Relaxed structures from a DFT study of these cases:
- an O vacancy with added 2 H near the interface of amorphous HfO2 on amorphous InGaZn4O7
- an O vacancy near the interface of amorphous HfO2 on amorphous InGaZn4O7

They can include metastable forms and reference structures, such as a clean host or a free molecule. Learned potentials proposed many of the starting structures, and made any amorphous part.

A periodic cell (Ga11H2Hf40In11O156Zn44, charge +2), relaxed in HSE06:
264
Lattice="11 0 0 0 11 0 0 0 26.5684" pbc="T T T"
O 4.424 8.605 0.068
O 10.935 7.109 0.52
O 2.959 6.458 0.621
In 1.488 2.517 0.842
O 9.723 9.497 0.848
O 6.801 8.969 0.869
Zn 0.156 10.799 1.045
Zn 7.348 7.099 1.096
O 6.172 5.55 1.303
Zn 5.9 1.795 1.423
Zn 2.877 8.384 1.359
O 1.895 9.993 1.361
O 1.288 4.476 1.457
In 7.994 10.517 1.546
O 5.174 10.973 1.479
Zn 4.412 5.995 1.944
O 10.871 1.585 2.002
Zn 3.332 0.071 2.144
Zn 10.176 7.904 2.177
O 7.816 1.435 2.261
O 2.624 1.866 2.468
Zn 5.561 9.168 2.453
O 5.366 3.247 2.56
Ga 9.302 2.359 2.749
O 8.883 4.116 2.676
Zn 6.904 4.359 2.697
O 8.431 7.234 2.769
O 4.247 7.83 2.787
Zn 1.468 5.171 3.218
O 3.448 5.456 3.613
O 7.056 9.953 3.55
Zn 0.982 1.846 3.719
In 3.729 3.216 3.74
O 0.104 6.497 3.652
O 10.273 9.156 3.908
O 3.977 10.561 3.992
In 9.032 5.687 4.118
Zn 5.774 0.208 4.392
O 1.726 3.531 4.434
Zn 8.206 8.64 4.39
O 9.956 1.867 4.482
Ga 3.687 7.129 4.484
O 7.073 4.866 4.615
O 2.199 8.333 4.596
Zn 10.131 10.929 4.703
Ga 0.406 7.929 4.778
O 5.005 2.071 5.033
O 1.272 0.299 5.101
Ga 2.733 10.03 5.173
Zn 6.349 3.363 5.5
O 8.262 7.176 5.659
O 5.051 7.408 5.66
Zn 1.01 4.637 5.939
O 10.015 4.933 5.855
Zn 9.544 3.036 6.086
Zn 6.503 6.141 6.063
O 8.905 10.439 6.114
O 2.271 6.015 6.409
O 6.01 10.856 6.381
O 0.045 7.917 6.572
Ga 1.175 1.317 6.669
O 7.752 2.418 6.749
Zn 5.352 8.989 6.744
Zn 4.655 1.303 6.769
Ga 7.68 0.511 6.942
O 0.42 2.945 6.946
O 5.354 4.52 6.904
O 3.319 9.536 6.878
In 9.448 6.531 7.309
Zn 10.156 9.547 7.341
O 2.843 1.136 7.429
Zn 3.679 5.257 7.498
Zn 1.913 7.553 7.616
O 0.159 0.226 7.755
O 7.636 5.502 8.004
O 6.336 8.325 8.349
In 6.578 3.645 8.424
O 5.239 2.014 8.514
Ga 2.658 10.425 8.465
Zn 0.629 3.86 8.736
O 9.375 8.374 8.743
O 7.709 0.248 8.755
O 10.653 5.545 8.753
O 2.593 4.108 8.94
O 3.497 6.851 8.902
O 1.496 9.016 8.874
Zn 3.314 2.321 9.219
Zn 4.62 8.332 9.428
Ga 0.265 0.884 9.477
Zn 5.77 0.501 9.571
In 6.728 6.429 9.603
O 4.215 10.233 9.58
In 7.687 9.319 9.785
O 2.065 0.725 9.853
O 10.732 2.553 9.879
O 5.35 4.873 10.056
In 10.898 8.891 10.247
Zn 8.252 1.359 10.437
O 7.362 3.113 10.422
O 10.144 10.834 10.428
In 3.304 5.454 10.466
Ga 10.241 5.877 10.481
O 6.056 7.961 10.841
O 8.398 6.091 10.91
O 4.041 2.092 11.077
O 0.467 7.103 11.103
O 6.914 10.975 11.099
Zn 5.562 3.331 11.372
O 8.888 8.835 11.489
In 3.381 10.98 11.504
Zn 8.396 4.246 11.675
Zn 10.769 2.6 11.832
O 10.398 4.53 11.758
O 1.655 9.786 11.915
O 2.268 4.588 12.118
O 3.698 6.869 12.117
Zn 2.046 7.92 12.104
Zn 9.317 10.595 12.218
O 9.069 1.603 12.318
Zn 2.751 2.658 12.468
Zn 8.246 7.358 12.548
Ga 5.157 7.949 12.503
O 4.699 9.722 12.57
Zn 6.322 10.808 12.938
O 0.992 1.785 13.131
Zn 0.546 5.485 13.066
O 5.139 4.014 13.184
O 3.773 0.952 13.483
O 6.463 7.056 13.475
Zn 1.01 10.792 13.496
O 8.165 4.12 13.619
Zn 3.495 5.151 13.604
O 6.541 1.623 13.814
O 1.34 7.214 13.775
Ga 8.264 2.285 13.888
O 9.498 6.681 13.915
O 10.166 10.022 13.874
Zn 6.454 5.09 14.052
Zn 10.666 8.159 14.318
O 7.12 9.623 14.3
O 2.956 3.212 14.449
Hf 4.825 2.279 14.709
O 10.948 4.333 14.678
Zn 4.029 10.343 14.668
O 4.422 8.351 14.809
Hf 1.115 2.764 15.04
O 2.047 9.967 14.972
O 9.29 1.543 15.218
Hf 9.249 5.273 15.374
O 3.12 5.879 15.406
Hf 2.525 7.797 15.374
Hf 8.684 10.4 15.354
Hf 6.466 7.905 15.534
O 7.251 5.949 15.666
O 5.167 3.866 16.028
O 4.739 0.773 16.1
O 8.422 8.407 16.123
O 0.604 8.08 16.164
O 0.873 1.253 16.276
O 8.2 3.784 16.302
O 7.47 0.527 16.535
O 10.171 10.076 16.626
O 1.867 3.533 16.804
Hf 1.185 10.305 16.866
O 5.809 9.154 17.011
Hf 3.455 4.753 17.093
O 5.348 6.62 17.094
O 9.79 6.078 17.164
O 2.856 8.832 17.194
Hf 8.691 2.059 17.313
Hf 6.611 4.765 17.424
Hf 10.024 8.093 17.449
Hf 5.846 0.103 17.696
O 10.278 3.538 18.092
Hf 4.366 8.005 18.175
O 2.101 0.565 18.278
O 10.179 1.067 18.332
Hf 0.929 2.344 18.325
O 2.975 6.283 18.312
O 7.301 3.01 18.442
O 4.899 4.297 18.504
O 0.294 9.439 18.652
O 7.66 5.949 18.842
O 8.72 8.748 18.906
O 7.585 0.468 18.97
H 2.224 0.089 19.141
O 4.871 9.798 19.095
O 5.071 1.468 19.2
O 2.341 3.794 19.189
Hf 9.551 5.104 19.22
O 0.378 6.939 19.386
Hf 9.402 10.665 19.605
H 5.613 7.367 19.829
Hf 4.184 3.221 20.072
Hf 1.886 5.663 20.064
Hf 7.733 7.676 20.269
O 0.758 1.959 20.402
Hf 7.273 2.063 20.43
Hf 1.069 8.726 20.367
O 8.72 3.695 20.473
O 2.864 7.608 20.542
O 2.434 10.333 20.475
Hf 4.441 10.986 20.624
O 0.019 4.686 20.663
O 9.07 1.193 20.887
O 9.089 6.475 20.906
O 10.938 10.349 21.049
O 5.885 3.474 21.084
O 3.403 1.648 21.238
O 3.54 4.963 21.193
O 8.418 9.537 21.29
O 6.251 0.487 21.402
Hf 10.234 2.766 21.484
Hf 4.645 7.452 21.732
Hf 1.633 0.704 21.855
O 6.692 8.003 22.009
O 4.716 9.482 21.97
O 10.975 8.03 22.078
O 1.414 5.988 22.288
Hf 10.23 5.906 22.493
O 5.712 5.945 22.609
O 7.658 2.494 22.662
Hf 6.675 10.024 22.715
Hf 9.915 9.897 22.834
O 10.88 1.172 22.892
O 1.667 3.229 22.882
Hf 6.497 4.11 22.978
O 1.727 9.74 22.993
O 10.282 3.958 23.143
Hf 2.892 4.65 23.124
O 8.26 5.519 23.368
O 3.554 7.327 23.361
Hf 1.51 7.739 23.499
O 4.587 3.512 23.621
O 8.317 10.915 23.553
O 2.357 1.014 23.806
O 8.803 8.316 23.77
Hf 7.124 7.086 24.093
O 5.737 0.587 24.209
O 10.912 6.723 24.443
O 6.09 8.886 24.444
Hf 0.533 2.447 24.489
Hf 7.725 1.533 24.622
O 10.84 9.624 24.691
Hf 4.076 1.893 24.848
O 2.414 5.703 24.812
Zn 9.146 4.137 24.87
O 9.54 2.103 25.038
O 7.204 3.621 24.952
Hf 1.881 10.438 25.032
O 5.604 6.106 25.212
O 2.152 8.406 25.303
Hf 3.91 7.135 25.459
O 2.401 2.932 25.57
Hf 9.833 8.115 25.641
O 3.695 0.041 25.747
O 10.986 4.111 25.695
O 8.189 6.982 25.878
O 0.814 0.893 26.026
Hf 5.587 10.184 26.03
O 7.3 0.38 26.278
O 5.149 2.601 26.344
Zn 5.935 4.408 26.265
Hf 1.084 5.633 26.398

A periodic cell (Ga11H2Hf40In11O156Zn44, charge +2), relaxed in r2SCAN:
264
Lattice="11 0 0 0 11 0 0 0 26.5684" pbc="T T T"
O 4.377 8.58 0.205
O 10.939 7.079 0.519
O 2.967 6.431 0.655
O 9.714 9.455 0.835
In 1.428 2.465 0.875
O 6.758 8.951 0.962
Zn 7.334 7.087 1.111
Zn 0.173 10.726 1.058
O 6.179 5.521 1.285
Zn 5.887 1.799 1.455
O 1.262 4.438 1.491
Zn 2.856 8.312 1.507
O 1.861 9.913 1.536
O 5.161 10.979 1.543
In 8.005 10.491 1.578
O 10.836 1.517 2.032
Zn 4.435 5.97 1.981
Zn 3.312 0.026 2.196
Zn 10.176 7.889 2.163
O 7.79 1.428 2.274
O 2.611 1.826 2.496
O 5.38 3.25 2.585
Zn 5.543 9.11 2.579
O 8.899 4.106 2.673
Zn 6.924 4.359 2.687
Ga 9.287 2.34 2.774
O 8.428 7.237 2.773
O 4.248 7.757 2.901
Zn 1.461 5.157 3.229
O 3.439 5.393 3.617
O 0.114 6.512 3.64
O 7.059 9.959 3.593
Zn 0.969 1.818 3.731
In 3.719 3.195 3.747
O 10.248 9.172 3.905
O 4.015 10.543 4.03
In 9.054 5.692 4.117
Zn 5.802 0.246 4.395
Zn 8.217 8.662 4.425
O 9.946 1.869 4.517
O 1.704 3.505 4.452
O 7.095 4.879 4.613
Ga 3.608 7.016 4.624
O 2.191 8.345 4.578
Zn 10.131 10.932 4.722
Ga 0.401 7.96 4.763
O 5.03 2.058 5.04
O 1.277 0.291 5.108
Ga 2.74 10.018 5.18
Zn 6.363 3.369 5.47
O 8.289 7.192 5.667
O 5.048 7.377 5.719
Zn 1.062 4.678 5.922
O 10.066 4.96 5.866
Zn 9.569 3.067 6.105
Zn 6.538 6.149 6.074
O 8.912 10.418 6.138
O 2.392 6.091 6.256
O 6.015 10.858 6.4
O 0.104 7.947 6.58
Ga 1.196 1.351 6.652
O 7.772 2.434 6.746
Zn 5.383 8.995 6.705
Zn 4.68 1.316 6.784
O 0.458 2.989 6.944
O 5.375 4.517 6.883
O 3.28 9.49 6.906
Ga 7.695 0.519 6.953
In 9.491 6.573 7.318
O 2.864 1.146 7.427
Zn 10.201 9.569 7.371
Zn 3.728 5.306 7.467
Zn 2.002 7.677 7.544
O 0.163 0.268 7.74
O 7.672 5.515 7.971
O 6.373 8.359 8.313
In 6.617 3.655 8.409
O 5.241 2.043 8.522
Ga 2.647 10.469 8.481
Zn 0.65 3.916 8.719
O 7.703 0.299 8.774
O 10.71 5.612 8.763
O 3.515 6.907 8.82
O 9.412 8.404 8.774
O 2.614 4.171 8.885
O 1.498 9.061 8.909
Zn 3.315 2.377 9.206
Zn 4.64 8.386 9.366
Ga 0.242 0.946 9.458
Zn 5.749 0.55 9.612
In 6.749 6.485 9.552
O 4.2 10.267 9.607
O 10.678 2.623 9.81
In 7.72 9.375 9.795
O 2.043 0.783 9.858
O 5.364 4.934 10.034
In 10.936 8.954 10.32
O 7.372 3.148 10.441
In 3.31 5.54 10.433
O 10.112 10.908 10.42
Zn 8.244 1.375 10.473
Ga 10.258 5.947 10.486
O 6.085 8.045 10.796
O 8.403 6.169 10.896
O 6.878 0.013 11.119
O 4.032 2.154 11.06
O 0.482 7.141 11.184
Zn 5.551 3.38 11.331
In 3.33 0.009 11.523
O 8.919 8.917 11.528
Zn 8.376 4.327 11.663
O 10.373 4.581 11.749
Zn 10.734 2.663 11.75
O 1.577 9.844 12.004
O 2.275 4.654 12.064
O 3.713 6.951 12.068
Zn 2.078 8.002 12.193
Zn 9.433 10.654 12.271
O 9.08 1.615 12.354
Zn 2.67 2.711 12.396
Ga 5.195 7.995 12.434
Zn 8.258 7.434 12.548
O 4.687 9.745 12.652
O 0.961 1.87 12.984
Zn 0.608 5.499 13.025
Zn 6.362 10.84 12.965
O 5.098 4.045 13.152
O 3.666 0.965 13.44
O 6.474 7.118 13.444
O 8.14 4.204 13.621
Zn 3.411 5.12 13.646
Zn 1.093 10.867 13.718
O 6.577 1.694 13.779
O 1.445 7.162 13.828
Ga 8.303 2.357 13.892
O 9.478 6.751 13.906
O 10.171 9.988 13.948
Zn 6.401 5.163 13.956
Zn 10.776 8.113 14.311
O 7.058 9.613 14.333
O 2.838 3.239 14.424
Hf 4.752 2.318 14.565
Zn 4.083 10.322 14.641
O 0.014 4.516 14.671
Hf 0.903 2.684 14.964
O 4.494 8.314 14.989
O 2.221 9.73 14.988
O 9.651 2.205 15.186
Hf 9.246 5.294 15.295
Hf 8.71 10.17 15.383
O 3.182 5.771 15.491
Hf 2.583 7.711 15.502
O 0.898 0.795 15.574
O 7.085 5.961 15.616
Hf 6.41 7.909 15.56
O 4.85 0.774 15.923
O 5.07 3.764 16.018
O 8.461 8.281 16.062
O 0.629 8.034 16.192
O 7.803 0.745 16.281
O 8.128 3.987 16.463
O 1.759 3.142 16.782
O 10.133 10.02 16.753
Hf 1.216 10.248 16.846
Hf 3.292 4.413 17.028
O 9.773 6.024 17.124
O 6.232 9.529 17.098
Hf 8.923 2.262 17.177
O 5.444 6.793 17.291
Hf 6.493 4.852 17.397
O 2.876 8.701 17.371
Hf 6.137 0.647 17.496
Hf 10.054 7.979 17.487
H 6.819 9.22 17.813
O 10.377 3.568 18.006
O 1.933 0.584 18.083
O 7.106 2.485 18.179
O 2.789 5.982 18.247
O 10.135 1.069 18.344
Hf 0.909 2.188 18.547
O 4.813 4.175 18.465
Hf 4.066 7.617 18.497
O 0.189 9.315 18.727
O 7.641 5.75 18.817
O 8.535 8.546 18.761
O 7.498 0.103 18.996
O 4.977 1.264 19.103
O 2.299 3.63 19.215
Hf 9.57 5.073 19.164
O 0.266 6.767 19.343
Hf 9.375 10.465 19.524
O 5.003 8.999 19.637
Hf 4.155 3.098 20.099
Hf 1.793 5.473 20.106
H 5.627 6.763 20.084
O 8.7 3.438 20.168
Hf 7.259 1.841 20.317
Hf 7.661 7.606 20.31
O 2.869 7.421 20.395
Hf 1.046 8.647 20.385
O 2.434 10.14 20.454
Hf 4.381 10.755 20.468
O 0.66 1.913 20.554
O 10.926 4.575 20.718
O 8.997 0.946 20.877
O 8.984 6.332 20.935
O 5.917 3.304 21.037
O 3.52 4.802 21.146
O 8.652 9.256 21.13
O 10.978 10.296 21.059
O 3.372 1.487 21.163
O 6.148 0.402 21.368
Hf 10.008 2.628 21.561
Hf 4.68 7.568 21.675
Hf 1.617 0.563 21.824
O 10.964 7.94 22.082
O 6.634 8.169 22.058
O 1.418 5.939 22.249
O 4.494 9.568 22.183
Hf 10.226 5.837 22.483
O 7.878 2.518 22.567
O 5.799 5.938 22.572
Hf 9.833 9.831 22.781
O 10.869 1.108 22.93
Hf 6.547 4.064 22.902
Hf 6.347 10.147 22.921
O 1.733 9.655 22.981
O 1.795 3.32 23.057
Hf 3.03 4.735 23.141
O 10.303 3.877 23.16
O 3.546 7.174 23.28
O 8.279 5.464 23.423
Hf 1.504 7.666 23.513
O 8.209 10.857 23.472
O 4.66 3.482 23.618
O 2.338 0.989 23.779
O 8.781 8.253 23.768
Hf 7.091 7.065 24.067
O 5.692 0.591 24.242
Hf 0.578 2.434 24.469
O 10.909 6.657 24.455
O 5.939 8.81 24.569
Hf 7.779 1.48 24.657
O 10.819 9.563 24.654
Hf 4.028 1.911 24.878
O 7.197 3.536 24.893
Zn 9.155 4.105 24.875
O 2.423 5.714 24.853
Hf 1.852 10.407 24.983
O 9.558 2.044 25.069
O 5.576 6.059 25.204
O 2.201 8.402 25.279
Hf 3.922 7.156 25.489
Hf 9.818 8.066 25.627
O 2.403 2.885 25.652
O 10.985 4.062 25.721
O 3.658 0.024 25.768
O 8.139 6.981 25.884
O 0.811 0.827 26.044
Zn 5.937 4.38 26.228
Hf 5.519 10.152 26.168
O 7.306 0.316 26.271
O 5.158 2.575 26.361
Hf 1.09 5.593 26.423

A periodic cell (Ga11H2Hf40In11O156Zn44, charge +2), relaxed in r2SCAN:
264
Lattice="11 0 0 0 11 0 0 0 26.5684" pbc="T T T"
O 4.435 8.62 0.13
O 10.954 7.113 0.533
O 2.988 6.461 0.655
In 1.484 2.518 0.875
O 6.816 8.966 0.892
O 9.737 9.493 0.856
Zn 7.365 7.103 1.112
Zn 0.162 10.793 1.065
O 6.196 5.555 1.306
O 1.92 9.995 1.322
Zn 5.917 1.803 1.445
Zn 2.898 8.377 1.445
O 1.299 4.484 1.494
O 5.205 10.978 1.51
In 8.01 10.517 1.588
O 10.865 1.567 2.032
Zn 4.445 5.989 1.982
Zn 3.354 0.062 2.138
Zn 10.18 7.91 2.181
O 7.805 1.447 2.307
O 2.634 1.846 2.492
Zn 5.568 9.129 2.486
O 5.373 3.27 2.552
O 8.903 4.125 2.673
Zn 6.927 4.359 2.695
Ga 9.305 2.362 2.783
O 8.435 7.253 2.78
O 4.253 7.801 2.855
Zn 1.472 5.176 3.248
O 3.455 5.424 3.618
O 0.112 6.512 3.648
O 7.058 9.95 3.571
Zn 0.989 1.835 3.734
In 3.738 3.213 3.751
O 10.268 9.177 3.903
O 3.989 10.57 3.995
In 9.048 5.703 4.124
Zn 5.79 0.224 4.375
Zn 8.214 8.677 4.445
O 9.959 1.875 4.519
O 1.723 3.522 4.452
O 7.091 4.873 4.619
Ga 3.631 7.058 4.585
O 2.194 8.351 4.554
Zn 10.137 10.937 4.722
Ga 0.406 7.955 4.771
O 5.038 2.054 5.025
O 1.272 0.293 5.097
Ga 2.741 10.028 5.166
Zn 6.373 3.357 5.478
O 8.278 7.191 5.67
O 5.053 7.383 5.701
Zn 1.047 4.673 5.934
O 10.052 4.953 5.869
Zn 9.558 3.061 6.11
Zn 6.526 6.138 6.084
O 8.896 10.396 6.113
O 2.365 6.083 6.278
O 6.006 10.844 6.38
O 0.09 7.936 6.578
Ga 1.183 1.339 6.652
O 7.765 2.416 6.743
Zn 5.371 8.986 6.722
Zn 4.668 1.302 6.763
Ga 7.684 0.5 6.94
O 0.449 2.978 6.938
O 5.354 4.5 6.88
O 3.283 9.486 6.885
In 9.472 6.56 7.323
O 2.853 1.128 7.415
Zn 10.183 9.554 7.366
Zn 3.705 5.284 7.465
Zn 1.981 7.643 7.553
O 0.137 0.256 7.727
O 7.642 5.503 7.97
O 6.352 8.335 8.329
In 6.586 3.635 8.413
O 5.227 2.01 8.507
Ga 2.646 10.444 8.467
Zn 0.628 3.878 8.726
O 7.698 0.263 8.758
O 10.69 5.577 8.756
O 3.496 6.876 8.838
O 9.402 8.377 8.763
O 2.594 4.129 8.888
O 1.486 9.042 8.887
Zn 3.31 2.341 9.205
Zn 4.623 8.352 9.391
Ga 0.229 0.912 9.455
Zn 5.737 0.521 9.602
In 6.726 6.44 9.577
O 4.188 10.239 9.596
O 2.033 0.755 9.847
O 10.657 2.584 9.814
In 7.704 9.334 9.791
O 5.335 4.886 10.041
In 10.932 8.917 10.313
Zn 8.239 1.349 10.437
O 7.354 3.114 10.42
In 3.277 5.49 10.433
O 10.104 10.858 10.406
Ga 10.245 5.907 10.481
O 6.043 7.98 10.818
O 8.395 6.12 10.901
O 4.051 2.087 11.057
O 6.872 10.97 11.1
O 0.483 7.099 11.16
Zn 5.558 3.344 11.363
O 8.898 8.859 11.521
In 3.311 10.972 11.519
Zn 8.375 4.266 11.659
O 10.373 4.542 11.741
Zn 10.731 2.619 11.766
O 1.573 9.79 11.981
O 2.248 4.601 12.081
O 3.679 6.862 12.109
Zn 2.054 7.946 12.188
Zn 9.384 10.62 12.243
O 9.047 1.593 12.312
Zn 2.722 2.673 12.379
Ga 5.164 7.909 12.473
Zn 8.257 7.374 12.563
O 4.655 9.671 12.601
Zn 6.311 10.766 12.928
O 1.001 1.827 12.959
Zn 0.544 5.46 13.045
O 5.129 3.986 13.176
O 3.703 0.888 13.485
O 6.471 7.038 13.453
O 8.147 4.111 13.599
Zn 3.493 5.108 13.579
Zn 1.022 10.855 13.68
O 6.497 1.586 13.807
O 1.352 7.147 13.834
Ga 8.218 2.273 13.872
O 9.497 6.686 13.929
O 10.153 9.982 13.905
Zn 6.433 5.077 14.009
Zn 10.691 8.145 14.333
O 7.04 9.587 14.318
O 2.944 3.18 14.387
O 10.911 4.314 14.646
Zn 4.019 10.213 14.564
Hf 4.77 2.183 14.717
Hf 1.098 2.724 14.938
O 4.389 8.209 14.881
O 2.121 9.743 14.994
O 9.221 1.522 15.213
Hf 8.629 10.364 15.334
Hf 9.229 5.25 15.362
O 3.108 5.732 15.403
Hf 2.488 7.652 15.456
O 0.83 0.9 15.563
O 7.197 5.895 15.642
Hf 6.417 7.856 15.558
O 4.693 0.658 16.102
O 5.094 3.752 16.069
O 8.371 8.36 16.12
O 8.174 3.758 16.293
O 0.626 8.046 16.267
O 7.428 0.493 16.527
O 10.074 10.035 16.651
O 1.81 3.298 16.772
Hf 1.092 10.37 16.827
O 5.73 9.106 17.035
H 3.538 9.663 17.017
Hf 3.377 4.583 17.082
O 9.77 6.054 17.155
O 5.422 6.588 17.186
Hf 8.675 2.036 17.29
O 2.933 8.958 17.309
Hf 6.588 4.729 17.426
Hf 9.969 8.072 17.454
Hf 5.847 0.054 17.712
O 1.932 0.693 18.025
O 10.236 3.513 18.099
O 2.919 6.3 18.128
O 10.211 1.042 18.257
O 7.28 2.977 18.445
Hf 4.416 7.832 18.351
Hf 0.924 2.316 18.488
O 4.861 4.299 18.514
O 0.209 9.454 18.69
O 7.652 5.896 18.849
O 8.657 8.734 18.89
O 7.601 0.438 18.957
O 2.346 3.841 19.14
O 5.056 1.439 19.186
Hf 9.529 5.06 19.216
O 4.919 9.721 19.159
O 0.441 6.964 19.395
Hf 9.424 10.628 19.582
H 5.67 7.288 19.878
Hf 4.194 3.217 20.095
Hf 1.889 5.678 20.052
Hf 7.744 7.681 20.302
Hf 1.101 8.778 20.348
Hf 7.274 2.029 20.407
O 3.032 7.601 20.363
O 0.74 2.005 20.503
O 8.689 3.7 20.49
O 2.454 10.303 20.541
Hf 4.403 10.97 20.61
O 0.02 4.69 20.68
O 9.084 1.179 20.846
O 9.123 6.492 20.894
O 5.898 3.446 21.092
O 10.961 10.376 21.066
O 3.387 1.665 21.245
O 3.559 4.958 21.167
O 8.457 9.53 21.282
O 6.241 0.496 21.404
Hf 10.159 2.763 21.559
Hf 4.669 7.492 21.755
Hf 1.643 0.687 21.874
O 6.698 8.039 22.036
O 4.702 9.513 22.024
O 10.996 8.061 22.082
O 1.468 6.051 22.246
Hf 10.267 5.925 22.477
O 5.72 5.943 22.601
O 7.766 2.517 22.656
Hf 9.925 9.912 22.846
Hf 6.654 10.072 22.754
O 10.885 1.187 22.928
O 1.737 3.314 22.974
Hf 6.558 4.12 22.962
O 1.752 9.755 23.045
Hf 2.979 4.719 23.135
O 10.312 3.988 23.182
O 8.275 5.548 23.335
O 3.558 7.325 23.362
Hf 1.512 7.764 23.529
O 4.644 3.527 23.634
O 8.331 10.943 23.555
O 2.355 1.04 23.834
O 8.804 8.337 23.79
Hf 7.136 7.093 24.105
O 5.769 0.587 24.207
O 10.921 6.725 24.445
Hf 0.586 2.466 24.511
O 6.075 8.882 24.478
Hf 7.76 1.55 24.661
O 10.852 9.626 24.709
O 2.435 5.722 24.835
Hf 4.095 1.919 24.857
O 7.249 3.653 24.948
Zn 9.188 4.157 24.902
O 9.572 2.114 25.068
Hf 1.902 10.448 25.083
O 5.611 6.113 25.219
O 2.175 8.415 25.334
Hf 3.929 7.163 25.495
O 2.45 2.932 25.631
O 0.022 4.114 25.732
Hf 9.843 8.118 25.654
O 3.727 0.058 25.764
O 8.2 6.968 25.888
O 0.823 0.902 26.056
Hf 5.607 10.19 26.06
O 7.333 0.378 26.298
O 5.223 2.593 26.338
Zn 5.963 4.419 26.266
Hf 1.118 5.642 26.432
